Relaxed structures from a DFT study of Si substituting for Mo at the coincidence interface of tetragonal MoSi2(110) with Ta-terminated WC-type TaN(0001)

They can include metastable forms and reference structures, such as a clean host or a free molecule. Learned potentials proposed many of the starting structures, and made any amorphous part.

A periodic cell (Mo23N27Si49Ta36), relaxed in r2SCAN with the first 30 atoms held:
135
Lattice="9.0347 0 0 4.4959 7.8367 0 -0.1181 0.2051 24.6637" pbc="T T T"
Si 6.396 1.415 0.064
Si 6.456 6.654 0.063
N 3.025 5.264 20.648
N 9.002 5.301 20.585
N 1.533 2.676 20.651
N 4.552 2.669 20.668
N 7.564 2.652 20.658
N 6.036 5.262 20.691
N 4.522 7.891 20.704
N 7.547 7.896 20.689
N 10.575 7.888 20.663
Ta 10.449 4.485 22.004
Ta 9.118 1.787 22.111
Ta 3.07 1.867 22.112
Ta 4.491 4.326 22.139
Ta 7.537 4.374 22.051
Ta 9.072 7.039 22.062
Ta 12.073 6.965 22.113
Ta 6.097 1.79 22.206
Ta 6.049 6.993 22.217
Si 8.618 5.545 24.273
Si 1.763 1.58 24.407
Si 4.114 2.877 24.397
Si 8.509 3.006 24.384
Si 4.082 5.661 24.409
Si 10.723 6.897 24.375
Mo 4.014 0.326 24.519
Mo 8.524 0.362 24.508
Mo 10.94 4.186 24.495
Mo 6.291 4.3 24.497
Si 9.833 3.371 2.025
Si 5.268 0.735 2.139
Si 0.768 0.757 2.072
Mo 3.039 2.05 2.093
Mo 7.563 2.078 2.097
Si 5.295 3.379 2.07
Si 3.031 4.665 2.053
Si 7.552 4.675 2.062
Mo 5.273 5.98 2.107
Mo 9.811 5.97 2.069
Si 7.566 7.295 2.144
Si 12.054 7.288 2.07
Si 1.922 1.393 4.331
Si 4.146 2.679 4.332
Si 8.691 5.297 4.334
Si 10.917 6.588 4.331
Mo 4.173 0.066 4.375
Mo 8.685 0.074 4.352
Si 6.446 1.389 4.36
Si 8.678 2.683 4.359
Mo 6.422 3.992 4.351
Mo 10.936 3.992 4.356
Si 4.161 5.301 4.362
Si 6.394 6.592 4.364
Si 0.766 0.686 6.575
Si 5.286 0.689 6.633
Mo 3.037 1.999 6.633
Mo 7.556 1.998 6.625
Si 5.309 3.317 6.568
Si 9.824 3.312 6.626
Si 3.014 4.602 6.626
Si 7.528 4.602 6.617
Mo 5.28 5.921 6.627
Mo 9.798 5.919 6.622
Si 7.548 7.232 6.633
Si 12.073 7.235 6.611
Si 1.869 1.296 8.811
Si 4.22 2.657 8.816
Mo 6.413 3.926 8.85
Si 8.7 5.25 8.829
Si 10.892 6.52 8.818
Si 6.43 1.319 8.901
Si 8.677 2.621 8.912
Mo 10.952 3.892 8.938
Si 4.161 5.235 8.901
Si 6.408 6.537 8.915
Mo 8.643 7.88 8.941
Mo 13.199 7.855 8.867
Si 3.078 1.947 10.757
Si 7.56 4.562 10.883
Si 12.015 7.143 10.872
Mo 7.537 1.953 11.141
Mo 5.298 5.824 11.147
Mo 9.782 5.852 11.081
Si 5.394 0.511 11.343
Si 2.978 4.703 11.344
Si 0.626 0.522 11.368
Si 5.361 3.26 11.378
Si 9.713 3.34 11.373
Si 7.585 7.041 11.373
Ta 3.06 1.858 13.43
Ta 7.545 4.488 13.42
Ta 12.091 7.113 13.409
Ta 4.49 4.474 13.547
Ta 6.019 1.84 13.552
Ta 9.102 1.868 13.55
Ta 10.613 4.465 13.565
Ta 6.035 7.144 13.554
Ta 9.075 7.138 13.564
N 7.56 2.728 14.945
N 6.046 5.339 14.946
N 3.048 0.134 14.971
N 1.558 2.716 14.969
N 4.528 2.719 14.967
N 3.047 5.347 14.987
N 9.059 5.342 14.95
N 4.533 7.952 14.976
N 10.571 7.955 14.986
Ta 7.553 4.456 16.35
Ta 3.045 1.843 16.381
Ta 6.057 1.844 16.389
Ta 9.067 1.844 16.384
Ta 4.546 4.454 16.387
Ta 10.566 4.457 16.377
Ta 6.043 7.065 16.392
Ta 9.055 7.066 16.383
Ta 12.067 7.069 16.372
N 1.537 2.694 17.81
N 4.549 2.695 17.823
N 7.555 2.698 17.812
N 3.037 5.317 17.811
N 6.045 5.314 17.816
N 9.047 5.31 17.796
N 4.531 7.917 17.822
N 7.537 7.924 17.82
N 10.563 7.926 17.818
Ta 9.068 1.81 19.247
Ta 7.541 4.427 19.219
Ta 10.554 4.427 19.216
Ta 9.043 7.043 19.23
Ta 12.065 7.033 19.247
Ta 3.04 1.81 19.254
Ta 6.059 1.808 19.264
Ta 4.538 4.425 19.256
Ta 6.036 7.037 19.275

A periodic cell (Mo23N27Si49Ta36), relaxed in r2SCAN with the first 30 atoms held:
135
Lattice="9.0347 0 0 4.4959 7.8367 0 -0.1181 0.2051 24.6637" pbc="T T T"
Si 6.396 1.415 0.064
Si 6.456 6.654 0.063
N 3.025 5.264 20.648
N 9.002 5.301 20.585
N 1.533 2.676 20.651
N 4.552 2.669 20.668
N 7.564 2.652 20.658
N 6.036 5.262 20.691
N 4.522 7.891 20.704
N 7.547 7.896 20.689
N 10.575 7.888 20.663
Ta 10.449 4.485 22.004
Ta 9.118 1.787 22.111
Ta 3.07 1.867 22.112
Ta 4.491 4.326 22.139
Ta 7.537 4.374 22.051
Ta 9.072 7.039 22.062
Ta 12.073 6.965 22.113
Ta 6.097 1.79 22.206
Ta 6.049 6.993 22.217
Si 8.618 5.545 24.273
Si 1.763 1.58 24.407
Si 4.114 2.877 24.397
Si 8.509 3.006 24.384
Si 4.082 5.661 24.409
Si 10.723 6.897 24.375
Mo 4.014 0.326 24.519
Mo 8.524 0.362 24.508
Mo 10.94 4.186 24.495
Mo 6.291 4.3 24.497
Si 9.832 3.41 2.028
Si 0.77 0.796 2.073
Si 5.267 0.776 2.141
Mo 3.041 2.091 2.094
Mo 7.563 2.117 2.094
Si 5.295 3.417 2.074
Si 3.031 4.704 2.053
Si 7.551 4.713 2.065
Mo 5.273 6.02 2.109
Mo 9.812 6.008 2.068
Si 7.564 7.336 2.144
Si 12.056 7.326 2.078
Si 1.922 1.468 4.343
Si 4.147 2.755 4.345
Si 8.69 5.373 4.338
Si 10.917 6.664 4.332
Mo 4.175 0.143 4.372
Mo 8.687 0.149 4.358
Si 6.446 1.467 4.364
Si 8.679 2.758 4.353
Mo 6.42 4.069 4.356
Mo 10.936 4.069 4.353
Si 4.163 5.376 4.366
Si 6.394 6.67 4.367
Si 0.779 0.811 6.607
Si 5.282 0.803 6.64
Mo 3.038 2.11 6.621
Mo 7.552 2.111 6.631
Si 5.299 3.423 6.61
Si 9.825 3.423 6.622
Si 3.013 4.711 6.62
Si 7.531 4.716 6.604
Mo 5.287 6.03 6.647
Mo 9.795 6.035 6.609
Si 12.07 7.344 6.602
Si 7.554 7.355 6.633
Si 8.693 5.4 8.823
Si 10.909 6.663 8.833
Mo 4.193 0.199 8.917
Mo 8.702 0.153 8.879
Si 1.913 1.479 8.929
Si 6.45 1.451 8.867
Si 4.151 2.785 8.898
Si 8.668 2.752 8.906
Mo 6.412 4.067 8.907
Mo 10.919 4.077 8.862
Si 4.144 5.384 8.895
Si 6.42 6.716 8.899
Si 7.523 5.01 10.935
Si 12.009 7.367 10.926
Mo 2.997 2.284 11.122
Mo 5.295 6.037 11.116
Mo 9.778 6.039 11.088
Si 0.763 0.732 11.249
Si 5.29 3.478 11.184
Si 9.8 3.525 11.191
Si 5.196 0.687 11.317
Si 7.582 2.608 11.341
Si 2.994 4.866 11.255
Si 7.506 7.482 11.417
Ta 6.039 1.894 13.405
Ta 9.078 1.865 13.438
Ta 12.065 6.982 13.439
Ta 4.447 4.392 13.5
Ta 10.631 4.386 13.52
Ta 7.55 4.483 13.452
Ta 3.041 1.652 13.62
Ta 5.979 7.01 13.597
Ta 9.065 7.035 13.59
N 7.551 2.668 14.916
N 1.538 2.645 14.965
N 4.54 2.654 14.958
N 3.03 5.274 14.963
N 6.031 5.275 14.954
N 9.047 5.274 14.953
N 7.533 7.834 15.043
N 4.512 7.884 14.96
N 10.549 7.895 14.954
Ta 3.036 1.779 16.407
Ta 6.049 1.789 16.357
Ta 9.054 1.788 16.361
Ta 4.538 4.394 16.374
Ta 7.544 4.397 16.358
Ta 10.555 4.393 16.366
Ta 6.026 7.006 16.413
Ta 9.046 7.006 16.4
Ta 12.053 7.023 16.365
N 1.522 2.656 17.809
N 4.55 2.656 17.821
N 7.548 2.652 17.798
N 3.029 5.277 17.801
N 6.035 5.269 17.818
N 9.043 5.266 17.796
N 4.52 7.886 17.819
N 7.529 7.883 17.838
N 10.558 7.895 17.809
Ta 9.063 1.79 19.242
Ta 7.538 4.403 19.22
Ta 10.551 4.406 19.214
Ta 9.041 7.022 19.233
Ta 12.06 7.013 19.243
Ta 3.037 1.79 19.26
Ta 6.056 1.789 19.256
Ta 4.535 4.404 19.253
Ta 6.031 7.016 19.28

A periodic cell (Mo23N27Si49Ta36), relaxed in r2SCAN with the first 30 atoms held:
135
Lattice="9.0347 0 0 4.4959 7.8367 0 -0.1181 0.2051 24.6637" pbc="T T T"
Si 6.396 1.415 0.064
Si 6.456 6.654 0.063
N 3.025 5.264 20.648
N 9.002 5.301 20.585
N 1.533 2.676 20.651
N 4.552 2.669 20.668
N 7.564 2.652 20.658
N 6.036 5.262 20.691
N 4.522 7.891 20.704
N 7.547 7.896 20.689
N 10.575 7.888 20.663
Ta 10.449 4.485 22.004
Ta 9.118 1.787 22.111
Ta 3.07 1.867 22.112
Ta 4.491 4.326 22.139
Ta 7.537 4.374 22.051
Ta 9.072 7.039 22.062
Ta 12.073 6.965 22.113
Ta 6.097 1.79 22.206
Ta 6.049 6.993 22.217
Si 8.618 5.545 24.273
Si 1.763 1.58 24.407
Si 4.114 2.877 24.397
Si 8.509 3.006 24.384
Si 4.082 5.661 24.409
Si 10.723 6.897 24.375
Mo 4.014 0.326 24.519
Mo 8.524 0.362 24.508
Mo 10.94 4.186 24.495
Mo 6.291 4.3 24.497
Si 9.825 3.415 2.031
Si 0.762 0.802 2.073
Si 5.259 0.782 2.143
Mo 3.033 2.096 2.095
Mo 7.555 2.121 2.097
Si 5.287 3.422 2.075
Si 3.022 4.709 2.053
Si 7.543 4.717 2.067
Mo 5.265 6.026 2.11
Mo 9.803 6.013 2.07
Si 7.556 7.342 2.144
Si 12.048 7.332 2.079
Si 1.909 1.48 4.341
Si 8.676 5.382 4.337
Si 10.902 6.674 4.336
Mo 4.158 0.152 4.372
Mo 8.67 0.164 4.362
Si 6.43 1.477 4.365
Si 4.133 2.765 4.351
Si 8.665 2.77 4.362
Mo 6.408 4.075 4.357
Mo 10.924 4.079 4.358
Si 4.148 5.385 4.361
Si 6.377 6.678 4.372
Si 0.763 0.824 6.603
Si 5.256 0.815 6.633
Mo 3.029 2.122 6.628
Mo 7.527 2.134 6.648
Si 5.277 3.444 6.617
Si 9.812 3.441 6.63
Si 3.002 4.73 6.639
Si 7.509 4.729 6.608
Mo 5.27 6.042 6.635
Mo 9.773 6.052 6.611
Si 7.531 7.367 6.632
Si 12.051 7.355 6.604
Si 8.665 5.419 8.836
Si 6.36 6.733 8.845
Si 10.862 6.691 8.819
Mo 4.103 0.169 8.949
Mo 8.675 0.193 8.86
Si 1.891 1.51 8.939
Si 6.386 1.464 8.897
Si 4.132 2.8 8.9
Si 8.679 2.776 8.882
Mo 6.375 4.113 8.938
Mo 10.908 4.104 8.859
Si 4.125 5.447 8.983
Si 7.747 4.555 10.91
Si 12.029 7.286 10.883
Mo 7.558 2.041 11.095
Mo 3.043 2.274 11.114
Mo 9.774 5.979 11.103
Si 0.751 0.654 11.221
Si 5.375 3.186 11.237
Si 9.809 3.361 11.236
Si 5.365 0.651 11.315
Si 2.984 4.855 11.274
Si 5.636 5.525 11.38
Si 7.634 7.54 11.427
Ta 4.492 4.378 13.438
Ta 7.585 4.405 13.418
Ta 12.041 7.054 13.433
Ta 9.124 1.809 13.511
Ta 10.647 4.368 13.528
Ta 5.983 6.989 13.465
Ta 3.102 1.645 13.604
Ta 6.07 1.825 13.56
Ta 9.092 7.016 13.576
N 7.58 2.638 14.942
N 6.044 5.257 14.915
N 9.072 5.26 14.945
N 4.53 7.886 14.948
N 1.56 2.642 14.974
N 4.539 2.652 14.983
N 3.047 5.275 14.959
N 7.548 7.823 15.018
N 10.579 7.885 14.97
Ta 7.558 4.39 16.349
Ta 3.047 1.773 16.406
Ta 6.059 1.787 16.39
Ta 9.075 1.781 16.377
Ta 4.544 4.396 16.363
Ta 10.57 4.393 16.367
Ta 6.039 6.996 16.377
Ta 9.054 6.998 16.394
Ta 12.072 7.008 16.365
N 1.535 2.652 17.814
N 4.554 2.657 17.826
N 7.558 2.654 17.808
N 3.042 5.272 17.8
N 6.042 5.271 17.803
N 9.05 5.263 17.793
N 4.536 7.876 17.815
N 7.533 7.874 17.826
N 10.566 7.885 17.816
Ta 9.069 1.787 19.245
Ta 4.54 4.403 19.249
Ta 7.542 4.403 19.217
Ta 10.556 4.404 19.214
Ta 9.044 7.02 19.231
Ta 12.066 7.011 19.244
Ta 3.04 1.788 19.259
Ta 6.06 1.787 19.264
Ta 6.036 7.013 19.271

A periodic cell (Mo23N27Si49Ta36), relaxed in r2SCAN with the first 30 atoms held:
135
Lattice="9.0347 0 0 4.4959 7.8367 0 -0.1181 0.2051 24.6637" pbc="T T T"
Si 6.396 1.415 0.064
Si 6.456 6.654 0.063
N 3.025 5.264 20.648
N 9.002 5.301 20.585
N 1.533 2.676 20.651
N 4.552 2.669 20.668
N 7.564 2.652 20.658
N 6.036 5.262 20.691
N 4.522 7.891 20.704
N 7.547 7.896 20.689
N 10.575 7.888 20.663
Ta 10.449 4.485 22.004
Ta 9.118 1.787 22.111
Ta 3.07 1.867 22.112
Ta 4.491 4.326 22.139
Ta 7.537 4.374 22.051
Ta 9.072 7.039 22.062
Ta 12.073 6.965 22.113
Ta 6.097 1.79 22.206
Ta 6.049 6.993 22.217
Si 8.618 5.545 24.273
Si 1.763 1.58 24.407
Si 4.114 2.877 24.397
Si 8.509 3.006 24.384
Si 4.082 5.661 24.409
Si 10.723 6.897 24.375
Mo 4.014 0.326 24.519
Mo 8.524 0.362 24.508
Mo 10.94 4.186 24.495
Mo 6.291 4.3 24.497
Si 9.84 3.413 2.028
Si 3.04 4.708 2.05
Si 0.778 0.799 2.072
Si 5.276 0.779 2.14
Mo 3.049 2.094 2.083
Mo 7.572 2.12 2.085
Si 5.303 3.42 2.074
Si 7.561 4.716 2.062
Mo 5.28 6.022 2.102
Mo 9.82 6.012 2.059
Si 7.572 7.339 2.14
Si 12.063 7.329 2.078
Mo 8.701 0.156 4.346
Si 1.937 1.474 4.339
Si 4.162 2.76 4.337
Si 8.696 2.765 4.35
Mo 6.439 4.073 4.342
Mo 10.955 4.072 4.339
Si 8.71 5.381 4.338
Si 10.931 6.67 4.333
Mo 4.187 0.152 4.357
Si 6.461 1.471 4.356
Si 4.179 5.383 4.363
Si 6.411 6.675 4.358
Si 0.799 0.81 6.597
Si 5.306 0.808 6.616
Mo 3.06 2.12 6.622
Mo 7.581 2.119 6.605
Si 5.322 3.432 6.593
Si 9.847 3.438 6.61
Si 3.034 4.726 6.612
Si 7.562 4.728 6.604
Mo 5.312 6.04 6.611
Mo 9.821 6.046 6.593
Si 7.572 7.352 6.62
Si 12.094 7.353 6.619
Mo 6.452 4.077 8.842
Mo 4.188 0.199 8.881
Mo 8.737 0.167 8.859
Si 1.94 1.485 8.913
Si 6.455 1.472 8.855
Si 4.198 2.793 8.896
Si 8.711 2.777 8.865
Mo 10.97 4.1 8.862
Si 4.202 5.389 8.863
Si 8.749 5.435 8.889
Si 6.462 6.696 8.902
Si 10.899 6.681 8.885
Si 7.471 4.656 10.939
Si 12.076 7.325 10.893
Mo 7.568 2.046 11.098
Mo 3.055 2.287 11.105
Mo 5.342 5.999 11.117
Si 5.337 0.59 11.192
Si 9.805 3.253 11.199
Si 5.38 3.373 11.218
Si 3.007 4.838 11.204
Si 0.79 0.706 11.302
Si 7.528 7.529 11.361
Si 9.476 5.616 11.531
Ta 12.095 7.039 13.433
Ta 5.96 1.781 13.493
Ta 4.421 4.374 13.491
Ta 7.48 4.388 13.45
Ta 10.583 4.378 13.484
Ta 9.048 7.014 13.544
Ta 2.994 1.648 13.604
Ta 9.028 1.834 13.555
Ta 5.986 6.997 13.582
N 7.515 2.635 14.946
N 9.03 5.255 14.946
N 1.521 2.647 14.986
N 4.503 2.645 14.965
N 3.015 5.272 14.957
N 6.005 5.256 14.952
N 7.514 7.826 15.039
N 4.496 7.877 14.965
N 10.545 7.898 14.963
Ta 3.018 1.773 16.409
Ta 6.029 1.782 16.379
Ta 9.042 1.785 16.389
Ta 4.519 4.389 16.373
Ta 7.527 4.388 16.36
Ta 10.542 4.395 16.365
Ta 6.017 6.996 16.41
Ta 9.033 6.998 16.39
Ta 12.041 7.01 16.367
N 1.516 2.654 17.815
N 4.536 2.654 17.826
N 7.535 2.652 17.811
N 3.018 5.272 17.8
N 6.025 5.266 17.818
N 9.034 5.265 17.793
N 4.513 7.876 17.825
N 7.52 7.875 17.834
N 10.545 7.885 17.813
Ta 9.059 1.787 19.25
Ta 7.533 4.402 19.222
Ta 10.546 4.404 19.214
Ta 9.035 7.02 19.232
Ta 12.055 7.01 19.245
Ta 3.031 1.788 19.261
Ta 6.05 1.786 19.262
Ta 4.529 4.402 19.253
Ta 6.026 7.013 19.281

A periodic cell (Mo23N27Si49Ta36), relaxed in r2SCAN with the first 30 atoms held:
135
Lattice="9.0347 0 0 4.4959 7.8367 0 -0.1181 0.2051 24.6637" pbc="T T T"
Si 6.396 1.415 0.064
Si 6.456 6.654 0.063
N 3.025 5.264 20.648
N 9.002 5.301 20.585
N 1.533 2.676 20.651
N 4.552 2.669 20.668
N 7.564 2.652 20.658
N 6.036 5.262 20.691
N 4.522 7.891 20.704
N 7.547 7.896 20.689
N 10.575 7.888 20.663
Ta 10.449 4.485 22.004
Ta 9.118 1.787 22.111
Ta 3.07 1.867 22.112
Ta 4.491 4.326 22.139
Ta 7.537 4.374 22.051
Ta 9.072 7.039 22.062
Ta 12.073 6.965 22.113
Ta 6.097 1.79 22.206
Ta 6.049 6.993 22.217
Si 8.618 5.545 24.273
Si 1.763 1.58 24.407
Si 4.114 2.877 24.397
Si 8.509 3.006 24.384
Si 4.082 5.661 24.409
Si 10.723 6.897 24.375
Mo 4.014 0.326 24.519
Mo 8.524 0.362 24.508
Mo 10.94 4.186 24.495
Mo 6.291 4.3 24.497
Si 9.827 3.414 2.02
Si 3.028 4.707 2.044
Si 0.766 0.8 2.058
Si 5.262 0.781 2.134
Mo 3.037 2.096 2.091
Mo 7.557 2.123 2.093
Si 5.291 3.42 2.067
Si 7.547 4.716 2.058
Mo 5.271 6.022 2.108
Mo 9.807 6.011 2.066
Si 7.562 7.34 2.134
Si 12.051 7.329 2.06
Mo 8.678 0.159 4.336
Si 1.918 1.478 4.32
Si 4.138 2.759 4.34
Si 8.674 2.767 4.343
Mo 10.929 4.073 4.341
Si 4.151 5.38 4.348
Si 8.686 5.381 4.331
Si 6.393 6.678 4.348
Si 10.907 6.671 4.312
Mo 4.166 0.153 4.36
Si 6.438 1.473 4.35
Mo 6.416 4.073 4.368
Si 0.784 0.796 6.523
Si 12.069 7.33 6.544
Si 5.263 0.819 6.61
Mo 3.008 2.108 6.619
Mo 7.556 2.108 6.638
Si 5.274 3.433 6.604
Si 9.821 3.446 6.607
Si 3.015 4.716 6.606
Si 7.534 4.741 6.6
Mo 5.279 6.033 6.604
Mo 9.799 6.055 6.583
Si 7.535 7.35 6.625
Si 8.526 0.616 8.732
Mo 10.931 4.131 8.848
Si 8.677 5.488 8.823
Si 10.896 6.704 8.809
Mo 4.158 0.211 8.885
Si 6.281 1.587 8.882
Si 4.117 2.839 8.908
Si 8.668 2.987 8.909
Mo 6.41 4.097 8.86
Si 4.181 5.428 8.898
Si 6.368 6.716 8.916
Si 1.899 1.514 8.963
Si 12.182 7.332 10.818
Si 7.584 4.826 10.924
Mo 7.583 2.061 11.045
Mo 3.019 2.274 11.11
Mo 5.333 6.005 11.137
Mo 9.821 6.047 11.071
Si 5.405 3.397 11.227
Si 5.295 0.722 11.28
Si 9.728 3.445 11.256
Si 3.003 4.836 11.273
Si 0.841 0.702 11.411
Si 7.573 7.406 11.423
Ta 7.527 4.417 13.425
Ta 12.083 7.021 13.409
Ta 6.041 1.832 13.524
Ta 4.45 4.375 13.497
Ta 10.641 4.382 13.521
Ta 3.051 1.628 13.597
Ta 9.068 1.852 13.552
Ta 6.001 7.008 13.614
Ta 9.114 7.006 13.57
N 7.548 2.644 14.949
N 9.06 5.264 14.948
N 1.549 2.642 14.984
N 4.528 2.647 14.977
N 3.045 5.277 14.958
N 6.034 5.258 14.956
N 7.54 7.826 15.042
N 4.526 7.89 14.981
N 10.566 7.896 14.966
Ta 3.042 1.776 16.411
Ta 6.051 1.785 16.387
Ta 9.066 1.785 16.392
Ta 4.541 4.391 16.378
Ta 7.549 4.393 16.358
Ta 10.562 4.395 16.369
Ta 6.036 7 16.421
Ta 9.053 7.001 16.397
Ta 12.064 7.014 16.365
N 1.532 2.655 17.818
N 4.551 2.656 17.829
N 7.551 2.655 17.813
N 3.034 5.275 17.802
N 6.039 5.266 17.82
N 9.047 5.264 17.795
N 4.526 7.879 17.828
N 7.535 7.879 17.839
N 10.562 7.887 17.816
Ta 7.541 4.403 19.222
Ta 10.554 4.405 19.216
Ta 9.043 7.021 19.234
Ta 12.062 7.011 19.247
Ta 3.039 1.789 19.263
Ta 6.058 1.788 19.265
Ta 9.066 1.788 19.252
Ta 4.537 4.403 19.256
Ta 6.034 7.014 19.284

A slab (Mo23N27Si49Ta36), relaxed in r2SCAN with the first 30 atoms held:
135
Lattice="9.0347 0 0 4.4959 7.8367 0 0 0 35.28" pbc="T T F"
N 6.079 0.051 13.647
N 7.564 2.652 13.641
N 10.568 2.676 13.634
N 3.025 5.264 13.631
N 9.002 5.301 13.569
N 3.051 0.059 13.673
N 9.061 0.054 13.688
N 4.552 2.669 13.652
N 6.036 5.262 13.674
Ta 7.537 4.374 15.035
Ta 10.449 4.485 14.988
Ta 9.072 7.039 15.046
Ta 9.118 1.787 15.095
Ta 3.07 1.867 15.096
Ta 4.491 4.326 15.123
Ta 12.073 6.965 15.097
Ta 6.097 1.79 15.19
Ta 6.049 6.993 15.201
Si 8.618 5.545 17.257
Si 1.763 1.58 17.391
Si 4.114 2.877 17.381
Si 8.509 3.006 17.367
Si 4.082 5.661 17.393
Si 10.723 6.897 17.359
Mo 4.014 0.326 17.503
Mo 8.524 0.362 17.492
Mo 10.94 4.186 17.479
Mo 6.291 4.3 17.481
Si 6.278 1.62 17.712
Si 6.337 6.859 17.71
Si 3.031 3.525 4.644
Ta 3.038 1.728 6.482
Ta 6.085 1.775 6.519
Ta 9.026 1.775 6.518
Ta 4.592 4.44 6.479
Ta 7.546 4.426 6.514
Ta 10.502 4.442 6.473
Ta 6.049 7.012 6.521
Ta 9.03 7.012 6.514
Ta 12.059 7.063 6.519
N 4.548 2.661 7.949
N 10.556 2.66 7.944
N 12.064 5.288 7.944
N 3.04 0.031 7.976
N 6.061 0.058 7.975
N 9.06 0.057 7.979
N 7.552 2.657 7.975
N 6.056 5.291 7.975
N 9.031 5.29 7.967
Ta 10.56 4.406 9.339
Ta 3.037 1.796 9.353
Ta 6.047 1.795 9.371
Ta 9.062 1.795 9.368
Ta 4.534 4.406 9.352
Ta 7.545 4.404 9.362
Ta 6.03 7.021 9.378
Ta 9.048 7.022 9.364
Ta 12.058 7.018 9.368
N 0.034 0.051 10.813
N 3.035 0.055 10.804
N 6.057 0.06 10.805
N 1.533 2.664 10.789
N 4.542 2.664 10.804
N 7.548 2.658 10.804
N 3.031 5.275 10.789
N 6.032 5.283 10.803
N 9.049 5.279 10.779
Ta 3.037 1.793 12.235
Ta 6.055 1.792 12.25
Ta 9.066 1.793 12.233
Ta 4.535 4.407 12.237
Ta 7.538 4.409 12.211
Ta 10.552 4.409 12.197
Ta 9.04 7.026 12.215
Ta 12.061 7.015 12.234
Ta 6.033 7.02 12.262
Si 0.652 0.995 19.722
Mo 2.922 2.288 19.727
Mo 7.447 2.316 19.733
Si 5.175 3.614 19.723
Si 9.713 3.608 19.68
Si 2.913 4.903 19.702
Si 7.434 4.912 19.717
Mo 5.153 6.217 19.746
Mo 9.692 6.207 19.697
Si 11.936 7.524 19.729
Si 5.15 0.975 19.791
Si 7.444 7.532 19.793
Mo 4.058 0.329 21.999
Mo 8.568 0.343 21.991
Si 1.803 1.66 21.993
Si 6.325 1.658 22.006
Si 4.028 2.947 21.994
Si 8.561 2.951 22.003
Mo 6.303 4.26 21.989
Mo 10.816 4.265 21.978
Si 4.043 5.567 22.009
Si 8.574 5.565 21.994
Si 6.277 6.862 22.009
Si 10.799 6.856 21.989
Mo 2.919 2.298 24.236
Mo 7.437 2.301 24.249
Si 0.663 0.994 24.28
Si 5.172 0.993 24.262
Si 5.174 3.606 24.28
Si 9.705 3.607 24.254
Si 2.902 4.9 24.255
Si 7.415 4.903 24.259
Mo 5.165 6.217 24.251
Mo 9.684 6.218 24.265
Si 7.426 7.532 24.264
Si 11.952 7.532 24.259
Mo 4.051 0.344 26.495
Mo 8.59 0.352 26.511
Si 6.323 1.655 26.531
Si 8.55 2.945 26.529
Mo 6.282 4.247 26.511
Mo 10.82 4.255 26.494
Si 4.051 5.573 26.529
Si 8.567 5.571 26.547
Si 6.279 6.862 26.532
Si 10.801 6.865 26.547
Si 1.837 1.673 26.597
Si 4 2.926 26.597
Si 5.17 0.96 28.737
Mo 7.436 2.3 28.677
Si 9.701 3.639 28.735
Si 2.877 4.919 28.735
Mo 5.165 6.218 28.677
Mo 9.684 6.218 28.678
Si 7.455 7.516 28.737
Si 0.638 0.979 28.78
Si 5.198 3.62 28.78
Si 7.385 4.887 28.801
Si 11.982 7.549 28.801
